Relaxed structures: Pm-3m KMgH3(110) on R-3m B(11-20)

3 cells of KMgH3(110) on 2 of B(11-20), with [1-1-1] along [2-201]; the film is strained by +4.9% and +0.6% in the plane and −0.8% along its normal. The learned potential PET-MAD placed the film on the substrate, for up to three pairs of terminations. DFT then relaxed up to 6 Å on each side of the interface, with the rest of the substrate held and the rest of the film rigid, and the same atoms of each slab alone.

The interface (168 B, 63 H, 21 K and 21 Mg atoms), relaxed in r2SCAN+rVV10:
273
Lattice="0.2787 7.0191 0 -10.0747 0 0 0 0 50.4" pbc="T T F"
B -9.24 3.04 6.72
B -4.202 3.04 6.72
B -5.589 3.967 6.713
B -0.551 3.967 6.713
B -5.591 2.414 7.239
B -0.554 2.414 7.239
B -9.243 4.593 7.241
B -4.206 4.593 7.241
B -8.22 3.441 8.034
B -3.183 3.441 8.034
B -6.607 3.571 8.032
B -1.57 3.571 8.032
B -9.158 1.841 8.069
B -4.12 1.841 8.069
B -5.671 5.17 8.065
B -0.634 5.17 8.065
B -8.306 0.564 8.911
B -3.269 0.564 8.911
B -5.717 2.305 8.912
B -0.68 2.305 8.912
B -9.111 4.705 8.917
B -4.074 4.705 8.917
B -6.525 6.45 8.914
B -1.488 6.45 8.914
B -6.717 1.127 9.528
B -1.68 1.127 9.528
B -9.2 2.989 9.463
B -4.162 2.989 9.463
B -5.628 4.022 9.457
B -0.591 4.022 9.457
B -8.111 5.889 9.526
B -3.073 5.889 9.526
B -9.234 0.085 10.414
B -4.197 0.085 10.414
B -8.213 1.534 10.414
B -3.176 1.534 10.414
B -6.617 5.478 10.416
B -1.58 5.478 10.416
B -5.596 6.931 10.417
B -0.558 6.931 10.417
B -6.703 1.17 11.286
B -1.665 1.17 11.286
B -8.13 5.848 11.283
B -3.092 5.848 11.283
B -9.216 2.991 11.411
B -4.178 2.991 11.411
B -5.617 4.028 11.411
B -0.58 4.028 11.411
B -8.275 0.519 11.849
B -3.238 0.519 11.849
B -6.558 6.5 11.849
B -1.52 6.5 11.849
B -5.74 2.331 11.983
B -0.703 2.331 11.983
B -9.093 4.688 11.983
B -4.056 4.688 11.983
B -9.252 1.96 12.854
B -4.215 1.96 12.854
B -8.246 3.439 12.854
B -3.209 3.439 12.854
B -6.587 3.58 12.854
B -1.55 3.58 12.854
B -5.581 5.06 12.854
B -0.544 5.06 12.854
B -5.74 2.331 13.725
B -0.703 2.331 13.725
B -9.093 4.688 13.725
B -4.056 4.688 13.725
B -8.275 0.519 13.859
B -3.238 0.519 13.859
B -6.558 6.5 13.859
B -1.52 6.5 13.859
B -9.216 2.991 14.297
B -4.178 2.991 14.297
B -5.617 4.028 14.297
B -0.58 4.028 14.297
B -6.713 1.179 14.431
B -1.676 1.179 14.431
B -8.12 5.84 14.431
B -3.082 5.84 14.431
B -9.245 0.07 15.302
B -4.208 0.07 15.302
B -8.239 1.55 15.302
B -3.202 1.55 15.302
B -6.594 5.469 15.302
B -1.557 5.469 15.302
B -5.588 6.949 15.302
B -0.551 6.949 15.302
B -6.713 1.179 16.173
B -1.676 1.179 16.173
B -8.12 5.84 16.173
B -3.082 5.84 16.173
B -9.216 2.991 16.307
B -4.178 2.991 16.307
B -5.617 4.028 16.307
B -0.58 4.028 16.307
B -8.275 0.519 16.745
B -3.238 0.519 16.745
B -6.558 6.5 16.745
B -1.52 6.5 16.745
B -5.74 2.331 16.879
B -0.703 2.331 16.879
B -9.093 4.688 16.879
B -4.056 4.688 16.879
B -9.252 1.96 17.75
B -4.215 1.96 17.75
B -8.246 3.439 17.75
B -3.209 3.439 17.75
B -6.587 3.58 17.75
B -1.55 3.58 17.75
B -5.581 5.06 17.75
B -0.544 5.06 17.75
B -5.74 2.331 18.621
B -0.703 2.331 18.621
B -9.093 4.688 18.621
B -4.056 4.688 18.621
B -8.275 0.519 18.755
B -3.238 0.519 18.755
B -6.558 6.5 18.755
B -1.52 6.5 18.755
B -9.214 2.995 19.198
B -4.176 2.986 19.196
B -5.622 4.025 19.196
B -0.587 4.028 19.196
B -6.705 1.173 19.327
B -1.668 1.174 19.346
B -8.129 5.848 19.326
B -3.089 5.843 19.334
B -9.239 0.078 20.197
B -4.2 0.072 20.211
B -8.22 1.538 20.191
B -3.187 1.535 20.207
B -6.609 5.479 20.179
B -1.567 5.475 20.201
B -5.588 6.947 20.189
B -0.556 6.943 20.213
B -6.712 1.147 21.085
B -1.678 1.15 21.113
B -8.114 5.877 21.082
B -3.067 5.867 21.089
B -9.225 2.998 21.163
B -4.184 2.974 21.189
B -5.603 4.014 21.169
B -0.586 4.01 21.188
B -8.301 0.568 21.675
B -3.271 0.568 21.711
B -6.512 6.443 21.653
B -1.49 6.442 21.713
B -5.747 2.308 21.797
B -0.672 2.316 21.795
B -9.105 4.724 21.751
B -4.059 4.678 21.764
B -9.17 1.856 22.547
B -5.608 5.155 22.529
B -4.18 1.871 22.609
B -3.206 3.443 22.622
B -8.235 3.454 22.58
B -6.578 3.602 22.617
B -0.63 5.133 22.588
B -1.549 3.539 22.672
B -9.301 4.509 23.399
B -0.597 2.254 23.537
B -5.663 2.397 23.512
B -4.101 4.725 23.491
B -9.135 2.955 24.001
B -4.159 3.028 24.025
B -5.626 4.094 24.014
H -1.2 1.392 24.138
B -0.578 3.96 24.11
H -3.427 5.508 24.116
K -7.041 6.823 24.411
H -3.695 2.673 25.078
H -6.073 4.483 25.091
Mg -7.259 2.908 25.385
K -3.731 0.394 25.677
Mg -2.771 4.107 25.832
H -8.898 6.793 25.834
Mg -0.121 5.618 26.05
H -1.922 5.604 26.307
K -0.071 2.013 26.389
H -5.969 0.178 27.145
H -2.431 2.635 27.135
H -4.17 4.763 27.084
H -7.567 2.652 27.213
H -9.51 4.514 27.367
H -1 0.075 27.57
Mg -5.031 6.001 28.511
K -8.5 0.126 28.582
H -3.564 0.201 28.634
K -5.149 2.498 28.613
Mg -8.429 3.698 28.724
H -6.758 4.849 28.674
Mg -1.841 1.257 28.794
K -1.724 4.864 28.828
H -0.071 2.422 28.859
H -6.087 0.16 30.029
H -7.618 2.507 30.046
H -4.21 4.828 29.997
H -2.657 2.502 30.058
H -9.247 4.862 30.079
H -1.134 0.141 30.209
H -8.603 0.153 31.469
K -3.566 0.153 31.469
Mg -6.877 1.323 31.469
H -5.152 2.493 31.469
K -0.114 2.493 31.469
Mg -3.426 3.663 31.469
K -6.738 4.833 31.469
H -1.701 4.833 31.469
Mg 0.025 6.002 31.469
H -6.084 0.153 32.862
H -1.047 0.153 32.862
H -7.67 2.493 32.862
H -2.633 2.493 32.862
H -9.257 4.833 32.862
H -4.219 4.833 32.862
K -8.603 0.153 34.256
H -3.566 0.153 34.256
Mg -1.84 1.323 34.256
K -5.152 2.493 34.256
H -0.114 2.493 34.256
Mg -8.463 3.663 34.256
H -6.738 4.833 34.256
K -1.701 4.833 34.256
Mg -5.012 6.002 34.256
H -6.084 0.153 35.649
H -1.047 0.153 35.649
H -7.67 2.493 35.649
H -2.633 2.493 35.649
H -9.257 4.833 35.649
H -4.219 4.833 35.649
H -8.603 0.153 37.043
K -3.566 0.153 37.043
Mg -6.877 1.323 37.043
H -5.152 2.493 37.043
K -0.114 2.493 37.043
Mg -3.426 3.663 37.043
K -6.738 4.833 37.043
H -1.701 4.833 37.043
Mg 0.025 6.002 37.043
H -6.084 0.153 38.437
H -1.047 0.153 38.437
H -7.67 2.493 38.437
H -2.633 2.493 38.437
H -9.257 4.833 38.437
H -4.219 4.833 38.437
K -8.591 0.13 39.795
H -3.568 0.154 39.836
Mg -1.833 1.306 39.846
K -5.14 2.469 39.795
H -0.117 2.494 39.836
Mg -8.456 3.646 39.846
H -6.741 4.833 39.836
K -1.689 4.809 39.795
Mg -5.005 5.985 39.846
H -1.001 0.087 41.066
H -7.625 2.427 41.066
H -4.174 4.766 41.066
H -6.021 0.051 41.364
H -2.57 2.391 41.364
H -9.194 4.731 41.364
H -8.522 0.022 42.478
Mg -6.93 1.394 42.474
H -5.071 2.362 42.478
Mg -3.479 3.734 42.474
H -1.62 4.702 42.478
Mg -0.028 6.074 42.474
K -3.493 0.036 42.848
K -0.042 2.376 42.848
K -6.665 4.715 42.848
H -0.979 0.038 43.842
H -7.602 2.378 43.842
H -4.151 4.718 43.842

The strained slab of Pm-3m KMgH3(110) alone (63 H, 21 K and 21 Mg atoms), relaxed in r2SCAN+rVV10:
105
Lattice="0.2787 7.0191 0 -10.0747 0 0 0 0 33.6" pbc="T T F"
H -0.991 0.045 7.226
H -7.613 2.388 7.221
H -4.159 4.727 7.227
K -3.503 0.044 8.219
K -0.051 2.383 8.215
K -6.675 4.722 8.207
H -8.53 0.029 8.583
Mg -6.937 1.398 8.585
H -5.08 2.368 8.581
Mg -3.484 3.739 8.586
H -1.63 4.709 8.583
Mg -0.034 6.077 8.587
H -6.024 0.047 9.683
H -2.574 2.387 9.682
H -9.195 4.725 9.681
H -1.002 0.082 10.008
H -7.626 2.422 10.008
H -4.176 4.762 10.008
H -3.575 0.157 11.218
Mg -1.841 1.312 11.212
H -0.125 2.498 11.219
Mg -8.463 3.652 11.211
H -6.747 4.837 11.219
Mg -5.013 5.992 11.212
K -8.599 0.14 11.261
K -5.149 2.48 11.259
K -1.698 4.816 11.263
H -6.104 0.176 12.586
H -2.652 2.517 12.587
H -9.277 4.856 12.587
H -1.075 0.185 12.668
H -7.698 2.525 12.668
H -4.246 4.864 12.667
H -8.616 0.164 14.005
K -3.578 0.164 14.005
Mg -6.89 1.334 14.005
H -5.165 2.504 14.005
K -0.127 2.504 14.005
Mg -3.439 3.674 14.005
K -6.751 4.844 14.005
H -1.713 4.844 14.005
Mg 0.012 6.014 14.005
H -6.097 0.164 15.398
H -1.06 0.164 15.398
H -7.683 2.504 15.398
H -2.646 2.504 15.398
H -9.269 4.844 15.398
H -4.232 4.844 15.398
K -8.616 0.164 16.792
H -3.578 0.164 16.792
Mg -1.853 1.334 16.792
K -5.165 2.504 16.792
H -0.127 2.504 16.792
Mg -8.476 3.674 16.792
H -6.751 4.844 16.792
K -1.713 4.844 16.792
Mg -5.025 6.014 16.792
H -6.097 0.164 18.186
H -1.06 0.164 18.186
H -7.683 2.504 18.186
H -2.646 2.504 18.186
H -9.269 4.844 18.186
H -4.232 4.844 18.186
H -8.616 0.164 19.579
K -3.578 0.164 19.579
Mg -6.89 1.334 19.579
H -5.165 2.504 19.579
K -0.127 2.504 19.579
Mg -3.439 3.674 19.579
K -6.751 4.844 19.579
H -1.713 4.844 19.579
Mg 0.012 6.014 19.579
H -6.097 0.164 20.973
H -1.06 0.164 20.973
H -7.683 2.504 20.973
H -2.646 2.504 20.973
H -9.269 4.844 20.973
H -4.232 4.844 20.973
K -8.604 0.141 22.331
K -5.153 2.481 22.331
K -1.702 4.82 22.331
H -3.581 0.165 22.372
Mg -1.845 1.317 22.382
H -0.13 2.505 22.372
Mg -8.469 3.657 22.382
H -6.754 4.845 22.372
Mg -5.018 5.997 22.382
H -1.014 0.098 23.602
H -7.638 2.438 23.602
H -4.186 4.778 23.602
H -6.034 0.063 23.9
H -2.583 2.402 23.9
H -9.207 4.742 23.9
H -8.535 0.033 25.014
Mg -6.943 1.405 25.01
H -5.084 2.373 25.014
Mg -3.492 3.745 25.01
H -1.633 4.713 25.014
Mg -0.041 6.085 25.01
K -3.506 0.047 25.384
K -0.054 2.387 25.384
K -6.678 4.726 25.384
H -0.991 0.049 26.378
H -7.615 2.389 26.378
H -4.164 4.729 26.378
